Relaxed structures from a DFT study of Cu on Si's site at the Si core of the basal 30° Shockley partial in SiC (P63mc)

They can include metastable forms and reference structures, such as a clean host or a free molecule. Learned potentials proposed many of the starting structures, and made any amorphous part.

The defect in the perfect supercell (C448CuSi447, charge -3), relaxed in r2SCAN:
896
Lattice="18.6574 -20.1532 -1.5388 18.6574 20.1532 1.5388 0 0 12.3107" pbc="T T T"
Si 17.778 -17.643 0
C 17.767 -15.733 0
Si 15.995 -15.121 0
Si 21.322 -15.122 0
C 15.991 -13.225 0
C 21.324 -13.224 0
Si 14.216 -12.598 0
Si 19.546 -12.6 0
Si 24.875 -12.598 0
C 14.214 -10.701 0
C 19.546 -10.7 0
C 24.877 -10.7 0
Si 10.659 -10.077 0
Si 15.992 -10.079 0
Si 21.323 -10.08 0
Si 26.654 -10.078 0
C 10.662 -8.19 0
C 15.992 -8.188 0
C 21.323 -8.188 0
C 26.653 -8.189 0
Si 7.103 -7.554 0
Si 12.436 -7.558 0
Si 17.769 -7.559 0
Si 23.1 -7.559 0
Si 28.433 -7.557 0
C 7.114 -5.665 -0.002
C 12.441 -5.663 0
C 17.77 -5.663 0
C 23.099 -5.663 0
C 28.428 -5.664 0
Si 5.323 -5.03 0.007
Si 10.659 -5.039 0
Si 15.992 -5.04 0
Si 21.323 -5.04 0
Si 26.656 -5.04 0
Si 31.994 -5.036 0
C 10.666 -3.151 0
C 15.993 -3.151 0
C 21.322 -3.151 0
C 26.651 -3.151 0
C 5.357 -3.148 -0.017
C 31.978 -3.15 0
Si 3.533 -2.533 0.033
Si 8.881 -2.522 0
Si 14.214 -2.521 0
Si 19.546 -2.52 0
Si 24.878 -2.52 0
Si 30.213 -2.521 0.001
C 3.556 -0.625 0.002
C 8.886 -0.625 0
C 14.216 -0.626 0
C 19.546 -0.626 0
C 24.875 -0.626 0
C 30.205 -0.625 0
C 35.538 -0.625 -0.002
Si 0.02 -0.014 0.032
Si 5.314 -0.011 0.003
Si 10.656 -0.003 0
Si 15.991 -0.002 0
Si 21.323 -0.001 0
Si 26.655 -0.002 0
Si 31.993 -0.007 0.002
C 18.586 16.956 1.421
Si 20.429 -17.643 1.532
C 15.103 -15.738 1.54
C 20.434 -15.733 1.54
Si 18.656 -15.122 1.54
C 13.326 -13.227 1.539
C 18.657 -13.224 1.539
C 23.989 -13.224 1.54
Si 16.881 -12.599 1.539
Si 22.21 -12.599 1.539
C 11.549 -10.702 1.539
C 16.88 -10.7 1.539
C 22.211 -10.7 1.539
Si 13.325 -10.078 1.539
Si 18.657 -10.08 1.539
Si 23.988 -10.079 1.539
C 7.997 -8.191 1.539
C 13.327 -8.189 1.539
C 18.657 -8.188 1.539
C 23.988 -8.188 1.539
C 29.318 -8.189 1.539
Si 9.769 -7.557 1.539
Si 15.103 -7.559 1.539
Si 20.434 -7.559 1.539
Si 25.766 -7.558 1.539
C 9.777 -5.664 1.539
C 15.105 -5.663 1.539
C 20.434 -5.663 1.539
C 25.764 -5.663 1.539
C 31.094 -5.663 1.539
Si 7.991 -5.038 1.539
Si 13.326 -5.04 1.539
Si 18.657 -5.04 1.539
Si 23.989 -5.04 1.539
Si 29.324 -5.039 1.539
C 8.003 -3.151 1.539
C 13.329 -3.151 1.539
C 18.658 -3.151 1.539
C 23.986 -3.151 1.539
C 29.315 -3.151 1.539
Si 6.207 -2.527 1.539
Si 11.548 -2.521 1.539
Si 16.88 -2.52 1.539
Si 22.212 -2.52 1.539
Si 27.545 -2.521 1.539
Si 32.892 -2.524 1.539
C 6.221 -0.625 1.539
C 11.551 -0.626 1.539
C 16.881 -0.626 1.539
C 22.21 -0.626 1.539
C 27.54 -0.625 1.539
C 32.872 -0.625 1.539
C 0.888 -0.479 1.539
Si 2.626 -0.014 1.539
Si 7.986 -0.006 1.539
Si 13.324 -0.002 1.539
Si 18.657 -0.001 1.539
Si 23.989 -0.001 1.539
Si 29.323 -0.004 1.539
Si 34.67 -0.017 1.539
C 2.684 1.911 1.539
C 7.997 1.888 1.539
C 13.328 1.886 1.539
C 18.657 1.886 1.539
C 23.988 1.886 1.539
C 29.318 1.887 1.539
C 34.65 1.888 1.539
Si 4.439 2.521 1.539
Si 9.768 2.516 1.539
Si 15.102 2.518 1.539
Si 20.434 2.519 1.539
Si 25.767 2.518 1.539
Si 31.102 2.515 1.539
C 4.45 4.424 1.539
C 9.774 4.413 1.539
C 15.104 4.412 1.539
C 20.434 4.412 1.539
C 25.764 4.412 1.539
C 31.095 4.413 1.539
Si 7.994 5.034 1.539
Si 13.326 5.037 1.539
Si 18.657 5.039 1.539
Si 23.988 5.038 1.539
Si 29.321 5.035 1.539
C 7.997 6.926 1.539
C 13.327 6.924 1.539
C 18.657 6.923 1.539
C 23.988 6.924 1.539
C 29.318 6.925 1.539
Si 11.55 7.557 1.539
Si 16.881 7.56 1.539
Si 22.21 7.561 1.539
Si 27.541 7.557 1.539
C 16.88 9.448 1.539
C 22.211 9.449 1.539
C 11.55 9.451 1.539
C 27.542 9.45 1.539
Si 13.329 10.079 1.539
Si 18.659 10.085 1.54
Si 23.986 10.079 1.538
C 13.326 11.963 1.539
C 18.657 11.961 1.538
C 23.991 11.956 1.536
Si 15.11 12.602 1.539
Si 20.433 12.616 1.542
C 15.103 14.489 1.539
C 20.435 14.489 1.539
Si 18.658 15.162 1.541
Si 16.92 17.619 1.538
C 18.647 -18.242 1.555
Si 3.533 -2.533 3.045
Si 0.02 -0.013 3.046
Si 17.771 -17.632 3.078
C 17.764 -15.728 3.084
Si 15.993 -15.118 3.079
Si 21.32 -15.121 3.076
C 15.99 -13.223 3.078
C 21.323 -13.225 3.078
Si 14.215 -12.597 3.078
Si 19.546 -12.599 3.078
Si 24.876 -12.598 3.078
C 14.214 -10.7 3.078
C 19.546 -10.699 3.078
C 24.877 -10.7 3.078
Si 10.659 -10.077 3.078
Si 15.992 -10.079 3.078
Si 21.323 -10.08 3.078
Si 26.654 -10.078 3.078
C 10.662 -8.19 3.078
C 15.992 -8.188 3.078
C 21.323 -8.188 3.078
C 26.653 -8.189 3.078
Si 7.103 -7.554 3.078
Si 12.436 -7.558 3.078
Si 17.768 -7.559 3.078
Si 23.1 -7.559 3.078
Si 28.433 -7.557 3.078
C 7.114 -5.665 3.08
C 12.441 -5.663 3.078
C 17.77 -5.663 3.078
C 23.099 -5.663 3.078
C 28.428 -5.663 3.078
Si 5.323 -5.03 3.071
Si 10.659 -5.039 3.078
Si 15.992 -5.04 3.078
Si 21.323 -5.04 3.078
Si 26.656 -5.04 3.078
Si 31.994 -5.036 3.078
C 10.666 -3.151 3.078
C 15.993 -3.151 3.078
C 21.322 -3.151 3.078
C 26.651 -3.151 3.078
C 5.357 -3.148 3.095
C 31.978 -3.15 3.078
Si 8.881 -2.522 3.078
Si 14.214 -2.521 3.078
Si 19.546 -2.52 3.078
Si 24.878 -2.52 3.078
Si 30.213 -2.521 3.077
C 3.556 -0.625 3.076
C 8.886 -0.625 3.078
C 14.216 -0.626 3.078
C 19.546 -0.626 3.078
C 24.875 -0.625 3.078
C 30.205 -0.625 3.078
C 35.538 -0.625 3.08
Si 5.314 -0.011 3.075
Si 10.656 -0.003 3.078
Si 15.991 -0.002 3.078
Si 21.323 -0.001 3.078
Si 26.655 -0.002 3.078
Si 31.993 -0.007 3.077
C 5.334 1.89 3.078
C 10.662 1.887 3.078
C 15.993 1.886 3.078
C 21.323 1.886 3.078
C 26.653 1.887 3.078
C 31.984 1.888 3.078
Si 7.102 2.514 3.078
Si 12.436 2.517 3.078
Si 17.769 2.519 3.078
Si 23.1 2.519 3.078
Si 28.433 2.517 3.078
Si 33.77 2.512 3.077
C 7.11 4.414 3.078
C 12.439 4.412 3.078
C 17.769 4.411 3.078
C 23.099 4.412 3.078
C 28.43 4.413 3.078
Si 5.33 5.035 3.077
Si 10.66 5.036 3.078
Si 15.992 5.039 3.078
Si 21.323 5.039 3.078
Si 26.655 5.037 3.078
Si 31.988 5.034 3.078
C 10.662 6.925 3.078
C 15.992 6.923 3.078
C 21.323 6.923 3.078
C 26.653 6.924 3.078
Si 8.884 7.556 3.078
Si 14.216 7.559 3.078
Si 19.546 7.562 3.078
Si 24.876 7.559 3.078
Si 30.207 7.556 3.078
C 14.215 9.45 3.078
C 19.546 9.448 3.078
C 24.877 9.448 3.078
C 8.884 9.452 3.078
Si 10.663 10.077 3.078
Si 15.995 10.082 3.078
Si 21.321 10.085 3.078
Si 26.651 10.078 3.078
C 15.992 11.961 3.078
C 21.324 11.961 3.078
Si 12.443 12.598 3.078
Si 17.774 12.615 3.078
Si 23.102 12.6 3.078
C 17.768 14.488 3.078
C 23.115 14.465 3.078
Si 16.009 15.126 3.078
Si 21.319 15.161 3.078
C 15.989 17.003 3.078
C 21.469 16.955 3.078
Cu 19.551 17.628 3.077
C 18.654 -18.262 4.618
Si 20.432 -17.643 4.613
C 15.101 -15.738 4.618
C 20.433 -15.738 4.617
Si 18.656 -15.119 4.617
C 13.325 -13.227 4.617
C 18.658 -13.223 4.618
C 23.988 -13.227 4.617
Si 16.881 -12.598 4.617
Si 22.21 -12.599 4.616
C 11.549 -10.702 4.617
C 16.88 -10.7 4.617
C 22.212 -10.7 4.617
Si 13.326 -10.078 4.617
Si 18.658 -10.079 4.617
Si 23.988 -10.079 4.617
C 7.997 -8.19 4.617
C 13.327 -8.189 4.617
C 18.657 -8.188 4.617
C 23.988 -8.188 4.617
C 29.318 -8.19 4.617
Si 9.77 -7.557 4.617
Si 15.103 -7.559 4.617
Si 20.434 -7.559 4.617
Si 25.766 -7.558 4.617
C 9.777 -5.664 4.618
C 15.105 -5.663 4.617
C 20.434 -5.663 4.617
C 25.763 -5.663 4.616
C 31.093 -5.664 4.616
Si 7.993 -5.037 4.616
Si 13.326 -5.04 4.617
Si 18.658 -5.04 4.617
Si 23.989 -5.04 4.616
Si 29.323 -5.039 4.616
C 13.33 -3.151 4.617
C 18.658 -3.151 4.617
C 23.986 -3.151 4.616
C 29.314 -3.151 4.616
C 8.01 -3.15 4.623
Si 6.221 -2.523 4.616
Si 11.549 -2.521 4.617
Si 16.881 -2.52 4.617
Si 22.212 -2.52 4.616
Si 27.544 -2.521 4.616
Si 32.874 -2.524 4.622
C 0.886 -0.625 4.616
C 6.223 -0.624 4.618
C 11.552 -0.625 4.617
C 16.881 -0.626 4.617
C 22.21 -0.626 4.617
C 27.54 -0.625 4.617
C 32.869 -0.624 4.618
Si 2.655 -0.018 4.603
Si 7.989 -0.005 4.617
Si 13.325 -0.002 4.617
Si 18.657 -0.001 4.617
Si 23.989 -0.001 4.616
Si 29.323 -0.004 4.616
Si 34.662 -0.011 4.608
C 2.664 1.888 4.616
C 7.998 1.888 4.617
C 13.328 1.886 4.617
C 18.658 1.886 4.617
C 23.987 1.886 4.617
C 29.318 1.887 4.617
C 34.647 1.89 4.62
Si 4.435 2.511 4.613
Si 9.769 2.516 4.617
Si 15.103 2.519 4.617
Si 20.434 2.519 4.617
Si 25.766 2.518 4.617
Si 31.101 2.515 4.616
C 4.443 4.415 4.616
C 9.774 4.413 4.617
C 15.104 4.411 4.617
C 20.434 4.412 4.617
C 25.764 4.412 4.617
C 31.094 4.413 4.617
Si 7.994 5.034 4.617
Si 13.326 5.037 4.617
Si 18.657 5.039 4.617
Si 23.988 5.038 4.617
Si 29.321 5.035 4.617
C 7.997 6.926 4.617
C 13.327 6.924 4.617
C 18.657 6.923 4.617
C 23.988 6.924 4.617
C 29.318 6.925 4.617
Si 11.55 7.557 4.617
Si 16.881 7.56 4.617
Si 22.21 7.561 4.617
Si 27.541 7.557 4.617
C 16.88 9.448 4.617
C 22.211 9.449 4.617
C 11.55 9.451 4.617
C 27.542 9.45 4.617
Si 13.329 10.079 4.617
Si 18.659 10.085 4.616
Si 23.986 10.079 4.618
C 13.326 11.963 4.617
C 18.657 11.961 4.618
C 23.991 11.956 4.62
Si 15.11 12.602 4.616
Si 20.432 12.616 4.614
C 15.103 14.489 4.617
C 20.435 14.489 4.616
Si 18.658 15.162 4.614
Si 16.92 17.62 4.617
C 18.586 16.956 4.734
Si 3.542 -2.524 6.144
Si 21.313 15.127 6.144
Si 19.523 17.619 6.12
Si 17.773 -17.641 6.156
C 17.767 -15.737 6.156
Si 15.993 -15.12 6.156
Si 21.319 -15.122 6.155
C 15.991 -13.226 6.156
C 21.323 -13.226 6.155
Si 14.216 -12.598 6.156
Si 19.546 -12.597 6.155
Si 24.875 -12.599 6.155
C 14.215 -10.701 6.155
C 19.546 -10.699 6.155
C 24.877 -10.701 6.155
Si 10.66 -10.077 6.156
Si 15.992 -10.079 6.155
Si 21.323 -10.079 6.155
Si 26.654 -10.078 6.155
C 10.662 -8.189 6.156
C 15.992 -8.188 6.155
C 21.323 -8.188 6.155
C 26.652 -8.189 6.155
Si 7.103 -7.554 6.155
Si 12.437 -7.558 6.156
Si 17.769 -7.559 6.155
Si 23.1 -7.559 6.155
Si 28.432 -7.557 6.155
C 7.109 -5.663 6.156
C 12.441 -5.663 6.156
C 17.77 -5.663 6.155
C 23.099 -5.663 6.155
C 28.427 -5.664 6.155
Si 5.323 -5.034 6.152
Si 10.66 -5.039 6.156
Si 15.992 -5.04 6.155
Si 21.323 -5.04 6.155
Si 26.655 -5.039 6.155
Si 31.988 -5.037 6.156
C 10.669 -3.151 6.158
C 15.994 -3.151 6.155
C 21.322 -3.151 6.155
C 26.649 -3.151 6.155
C 31.968 -3.15 6.16
C 5.335 -3.149 6.157
Si 8.885 -2.521 6.157
Si 14.216 -2.52 6.155
Si 19.546 -2.52 6.155
Si 24.877 -2.52 6.155
Si 30.206 -2.521 6.158
C 3.554 -0.624 6.154
C 8.888 -0.624 6.156
C 14.217 -0.625 6.155
C 19.546 -0.626 6.155
C 24.874 -0.625 6.155
C 30.203 -0.625 6.156
C 35.537 -0.625 6.155
Si 5.323 -0.008 6.153
Si 10.658 -0.003 6.156
Si 15.991 -0.001 6.155
Si 21.323 -0.001 6.155
Si 26.655 -0.002 6.155
Si 31.99 -0.006 6.154
C 5.33 1.888 6.155
C 10.663 1.887 6.156
C 15.993 1.886 6.155
C 21.323 1.886 6.155
C 26.652 1.887 6.155
C 31.981 1.888 6.156
Si 7.102 2.514 6.155
Si 12.436 2.518 6.156
Si 17.769 2.519 6.155
Si 23.1 2.519 6.155
Si 28.433 2.517 6.155
Si 33.765 2.513 6.154
C 7.108 4.414 6.155
C 12.439 4.412 6.156
C 17.769 4.411 6.155
C 23.099 4.412 6.155
C 28.429 4.413 6.155
Si 5.327 5.032 6.154
Si 10.66 5.036 6.156
Si 15.992 5.038 6.155
Si 21.323 5.039 6.155
Si 26.654 5.037 6.155
Si 31.985 5.034 6.156
C 10.662 6.925 6.156
C 15.992 6.923 6.155
C 21.323 6.923 6.156
C 26.653 6.924 6.156
Si 8.884 7.556 6.156
Si 14.215 7.558 6.155
Si 19.546 7.561 6.155
Si 24.876 7.558 6.156
Si 30.207 7.556 6.156
C 14.214 9.448 6.156
C 19.546 9.448 6.155
C 24.877 9.448 6.157
C 8.884 9.451 6.156
Si 10.663 10.076 6.155
Si 15.993 10.079 6.155
Si 21.322 10.084 6.155
Si 26.651 10.078 6.156
C 15.988 11.955 6.156
C 21.323 11.962 6.155
Si 12.442 12.598 6.155
Si 17.769 12.601 6.16
Si 23.095 12.603 6.153
C 17.761 14.465 6.165
C 23.101 14.49 6.154
Si 16.002 15.123 6.156
C 15.963 17.005 6.165
C 21.324 17.003 6.155
C 18.654 -18.262 7.693
Si 20.432 -17.643 7.698
C 15.101 -15.738 7.693
C 20.433 -15.738 7.694
Si 18.656 -15.119 7.693
C 13.325 -13.227 7.694
C 18.658 -13.223 7.693
C 23.988 -13.227 7.694
Si 16.881 -12.598 7.694
Si 22.21 -12.599 7.694
C 11.55 -10.702 7.694
C 16.88 -10.7 7.694
C 22.211 -10.7 7.694
Si 13.326 -10.079 7.694
Si 18.658 -10.079 7.694
Si 23.988 -10.079 7.694
C 7.997 -8.189 7.694
C 13.327 -8.189 7.694
C 18.657 -8.188 7.694
C 23.988 -8.188 7.694
C 29.317 -8.19 7.694
Si 9.77 -7.556 7.694
Si 15.103 -7.559 7.694
Si 20.434 -7.559 7.694
Si 25.766 -7.558 7.694
C 9.775 -5.663 7.694
C 15.106 -5.663 7.694
C 20.434 -5.663 7.694
C 25.763 -5.663 7.694
C 31.089 -5.665 7.694
Si 7.991 -5.037 7.694
Si 13.327 -5.04 7.694
Si 18.658 -5.04 7.694
Si 23.989 -5.04 7.694
Si 29.32 -5.039 7.694
C 13.332 -3.151 7.694
C 18.658 -3.151 7.694
C 23.986 -3.151 7.694
C 29.307 -3.151 7.694
C 8.001 -3.15 7.694
Si 6.212 -2.521 7.694
Si 11.552 -2.521 7.694
Si 16.881 -2.52 7.694
Si 22.212 -2.52 7.694
Si 27.54 -2.52 7.694
Si 32.875 -2.524 7.694
C 0.887 -0.622 7.694
C 6.221 -0.624 7.694
C 11.553 -0.625 7.694
C 16.881 -0.626 7.694
C 22.21 -0.626 7.694
C 27.538 -0.625 7.694
C 32.87 -0.625 7.694
Si 2.662 -0.011 7.694
Si 7.99 -0.004 7.694
Si 13.325 -0.002 7.694
Si 18.657 -0.001 7.694
Si 23.989 -0.001 7.694
Si 29.321 -0.003 7.694
Si 34.658 -0.01 7.694
C 2.664 1.889 7.694
C 7.997 1.888 7.694
C 13.328 1.887 7.694
C 18.658 1.886 7.694
C 23.987 1.886 7.694
C 29.316 1.888 7.694
C 34.647 1.888 7.694
Si 4.437 2.512 7.694
Si 9.769 2.516 7.694
Si 15.103 2.519 7.694
Si 20.434 2.519 7.694
Si 25.766 2.518 7.694
Si 31.099 2.515 7.694
C 4.442 4.414 7.694
C 9.774 4.413 7.694
C 15.104 4.412 7.694
C 20.434 4.411 7.694
C 25.764 4.412 7.694
C 31.093 4.414 7.694
Si 7.993 5.034 7.694
Si 13.326 5.037 7.694
Si 18.657 5.039 7.694
Si 23.988 5.038 7.694
Si 29.32 5.036 7.694
C 7.996 6.926 7.694
C 13.327 6.924 7.695
C 18.657 6.923 7.694
C 23.988 6.924 7.695
C 29.318 6.925 7.694
Si 11.55 7.557 7.694
Si 16.881 7.559 7.694
Si 22.21 7.56 7.694
Si 27.541 7.557 7.694
C 16.881 9.447 7.694
C 22.211 9.45 7.694
C 11.549 9.45 7.694
C 27.542 9.451 7.695
Si 13.329 10.078 7.694
Si 18.66 10.079 7.695
Si 23.986 10.081 7.694
C 13.325 11.962 7.695
C 18.659 11.955 7.697
C 23.988 11.964 7.694
Si 15.108 12.6 7.694
Si 20.433 12.604 7.692
C 15.097 14.487 7.695
C 20.433 14.49 7.694
Si 18.652 15.125 7.687
C 18.662 17.007 7.711
Si 16.887 17.625 7.687
Si 18.664 20.141 7.684
Si 17.771 -17.633 9.234
C 17.764 -15.728 9.227
Si 15.993 -15.118 9.232
Si 21.32 -15.121 9.235
C 15.99 -13.223 9.233
C 21.323 -13.225 9.232
Si 14.215 -12.597 9.233
Si 19.546 -12.599 9.233
Si 24.876 -12.598 9.233
C 14.214 -10.7 9.233
C 19.546 -10.699 9.233
C 24.877 -10.7 9.233
Si 10.66 -10.077 9.233
Si 15.992 -10.079 9.233
Si 21.323 -10.08 9.233
Si 26.654 -10.078 9.233
C 10.662 -8.19 9.233
C 15.992 -8.188 9.233
C 21.323 -8.188 9.233
C 26.653 -8.189 9.233
Si 7.103 -7.554 9.234
Si 12.437 -7.558 9.233
Si 17.769 -7.559 9.233
Si 23.1 -7.559 9.233
Si 28.432 -7.557 9.233
C 7.109 -5.663 9.233
C 12.441 -5.663 9.233
C 17.77 -5.663 9.233
C 23.099 -5.663 9.233
C 28.427 -5.664 9.234
Si 5.323 -5.034 9.237
Si 10.66 -5.039 9.233
Si 15.992 -5.04 9.233
Si 21.323 -5.04 9.233
Si 26.655 -5.039 9.233
Si 31.987 -5.037 9.232
C 10.668 -3.151 9.231
C 15.994 -3.151 9.233
C 21.322 -3.151 9.233
C 26.649 -3.151 9.234
C 31.969 -3.15 9.229
C 5.335 -3.149 9.232
Si 3.542 -2.524 9.244
Si 8.885 -2.521 9.232
Si 14.216 -2.52 9.233
Si 19.546 -2.52 9.233
Si 24.877 -2.52 9.233
Si 30.206 -2.521 9.231
C 3.554 -0.624 9.234
C 8.888 -0.624 9.232
C 14.217 -0.625 9.233
C 19.546 -0.626 9.233
C 24.874 -0.625 9.233
C 30.203 -0.625 9.232
C 35.537 -0.625 9.233
Si 5.323 -0.008 9.236
Si 10.658 -0.003 9.233
Si 15.991 -0.001 9.233
Si 21.323 -0.001 9.233
Si 26.655 -0.002 9.233
Si 31.99 -0.006 9.234
C 5.33 1.888 9.233
C 10.663 1.887 9.233
C 15.993 1.886 9.233
C 21.323 1.886 9.233
C 26.652 1.887 9.233
C 31.982 1.888 9.232
Si 7.102 2.514 9.234
Si 12.436 2.518 9.233
Si 17.769 2.519 9.233
Si 23.1 2.519 9.233
Si 28.433 2.517 9.234
Si 33.765 2.513 9.234
C 7.108 4.414 9.233
C 12.439 4.412 9.233
C 17.769 4.411 9.233
C 23.1 4.411 9.233
C 28.429 4.413 9.233
Si 5.327 5.032 9.234
Si 10.66 5.036 9.233
Si 15.992 5.038 9.233
Si 21.323 5.039 9.233
Si 26.654 5.037 9.233
Si 31.986 5.034 9.233
C 10.662 6.925 9.233
C 15.992 6.923 9.233
C 21.323 6.923 9.233
C 26.653 6.925 9.233
Si 8.884 7.556 9.233
Si 14.216 7.558 9.233
Si 19.546 7.559 9.233
Si 24.875 7.559 9.233
Si 30.207 7.556 9.233
C 14.215 9.449 9.233
C 19.547 9.445 9.233
C 8.884 9.451 9.233
C 24.877 9.45 9.233
Si 10.662 10.076 9.233
Si 15.995 10.08 9.233
Si 21.322 10.082 9.233
Si 26.651 10.078 9.233
C 15.992 11.96 9.233
C 21.323 11.963 9.233
Si 12.441 12.597 9.233
Si 17.773 12.602 9.233
Si 23.096 12.602 9.233
C 17.767 14.487 9.233
C 23.1 14.491 9.233
Si 15.995 15.117 9.233
Si 21.314 15.122 9.233
C 15.986 17.002 9.233
C 21.326 17.005 9.233
Si 19.537 17.628 9.233
C 18.647 -18.242 10.756
Si 20.429 -17.643 10.779
C 15.103 -15.738 10.771
C 20.434 -15.733 10.771
Si 18.656 -15.122 10.771
C 13.326 -13.227 10.772
C 18.657 -13.224 10.772
C 23.989 -13.224 10.771
Si 16.881 -12.599 10.772
Si 22.21 -12.599 10.772
C 11.549 -10.702 10.772
C 16.88 -10.7 10.772
C 22.211 -10.7 10.772
Si 13.326 -10.078 10.772
Si 18.657 -10.08 10.772
Si 23.988 -10.079 10.772
C 7.997 -8.19 10.771
C 13.327 -8.189 10.772
C 18.657 -8.188 10.772
C 23.988 -8.189 10.772
C 29.318 -8.19 10.772
Si 9.77 -7.557 10.772
Si 15.103 -7.559 10.772
Si 20.434 -7.559 10.772
Si 25.766 -7.558 10.772
C 9.777 -5.664 10.771
C 15.105 -5.663 10.772
C 20.434 -5.663 10.772
C 25.763 -5.663 10.772
C 31.093 -5.664 10.772
Si 7.993 -5.037 10.773
Si 13.326 -5.04 10.772
Si 18.658 -5.04 10.772
Si 23.989 -5.04 10.772
Si 29.323 -5.039 10.772
C 13.33 -3.151 10.772
C 18.658 -3.151 10.772
C 23.986 -3.151 10.772
C 29.314 -3.151 10.772
C 8.01 -3.15 10.765
Si 6.221 -2.523 10.773
Si 11.549 -2.521 10.772
Si 16.881 -2.52 10.772
Si 22.212 -2.52 10.772
Si 27.544 -2.521 10.772
Si 32.874 -2.524 10.767
C 0.886 -0.625 10.773
C 6.223 -0.624 10.771
C 11.552 -0.625 10.772
C 16.881 -0.626 10.772
C 22.21 -0.626 10.772
C 27.54 -0.625 10.772
C 32.869 -0.624 10.77
Si 2.655 -0.018 10.786
Si 7.989 -0.005 10.772
Si 13.325 -0.002 10.772
Si 18.657 -0.001 10.772
Si 23.989 -0.001 10.772
Si 29.323 -0.004 10.772
Si 34.663 -0.011 10.781
C 2.664 1.888 10.773
C 7.998 1.888 10.771
C 13.328 1.886 10.772
C 18.658 1.886 10.772
C 23.987 1.886 10.772
C 29.318 1.887 10.772
C 34.647 1.89 10.769
Si 4.435 2.511 10.776
Si 9.769 2.516 10.772
Si 15.103 2.518 10.772
Si 20.434 2.519 10.772
Si 25.766 2.518 10.772
Si 31.101 2.515 10.773
C 4.443 4.415 10.773
C 9.774 4.413 10.772
C 15.104 4.411 10.772
C 20.434 4.411 10.772
C 25.764 4.412 10.772
C 31.094 4.413 10.772
Si 7.994 5.034 10.772
Si 13.326 5.037 10.772
Si 18.657 5.039 10.772
Si 23.988 5.038 10.772
Si 29.321 5.035 10.772
C 7.997 6.926 10.772
C 13.327 6.923 10.772
C 18.657 6.923 10.772
C 23.988 6.924 10.772
C 29.318 6.925 10.772
Si 11.55 7.557 10.772
Si 16.881 7.559 10.772
Si 22.21 7.56 10.772
Si 27.542 7.557 10.772
C 16.881 9.448 10.772
C 22.211 9.45 10.772
C 11.549 9.45 10.772
C 27.542 9.451 10.772
Si 13.328 10.078 10.772
Si 18.66 10.08 10.771
Si 23.986 10.081 10.772
C 13.325 11.962 10.772
C 18.659 11.955 10.77
C 23.988 11.964 10.772
Si 15.108 12.6 10.773
Si 20.433 12.604 10.774
C 15.097 14.487 10.771
C 20.433 14.49 10.773
Si 18.651 15.124 10.779
C 18.661 17.006 10.756
Si 16.886 17.625 10.779
Si 18.664 20.141 10.783
C 5.334 1.89 12.311
C 10.662 1.887 12.311
C 15.993 1.886 12.311
C 21.323 1.886 12.311
C 26.653 1.887 12.311
C 31.984 1.888 12.311
Si 7.102 2.514 12.311
Si 12.436 2.517 12.311
Si 17.768 2.519 12.311
Si 23.1 2.519 12.311
Si 28.433 2.517 12.311
Si 33.77 2.512 12.312
C 7.11 4.414 12.31
C 12.439 4.412 12.311
C 17.769 4.411 12.311
C 23.099 4.412 12.311
C 28.43 4.412 12.311
Si 5.33 5.035 12.311
Si 10.66 5.036 12.311
Si 15.992 5.038 12.311
Si 21.323 5.039 12.311
Si 26.655 5.037 12.311
Si 31.988 5.033 12.311
C 10.662 6.925 12.311
C 15.992 6.923 12.311
C 21.323 6.923 12.311
C 26.653 6.924 12.311
Si 8.884 7.556 12.311
Si 14.215 7.558 12.311
Si 19.546 7.561 12.311
Si 24.876 7.558 12.31
Si 30.207 7.556 12.311
C 14.213 9.448 12.311
C 19.546 9.448 12.311
C 24.877 9.448 12.31
C 8.884 9.451 12.311
Si 10.663 10.076 12.311
Si 15.993 10.079 12.311
Si 21.322 10.084 12.312
Si 26.651 10.078 12.311
C 15.988 11.955 12.31
C 21.323 11.962 12.312
Si 12.442 12.598 12.311
Si 17.769 12.601 12.307
Si 23.095 12.603 12.313
C 17.761 14.465 12.301
C 23.101 14.49 12.312
Si 16.002 15.122 12.31
Si 21.313 15.127 12.322
C 15.964 17.005 12.301
C 21.324 17.003 12.312
Si 19.523 17.619 12.347
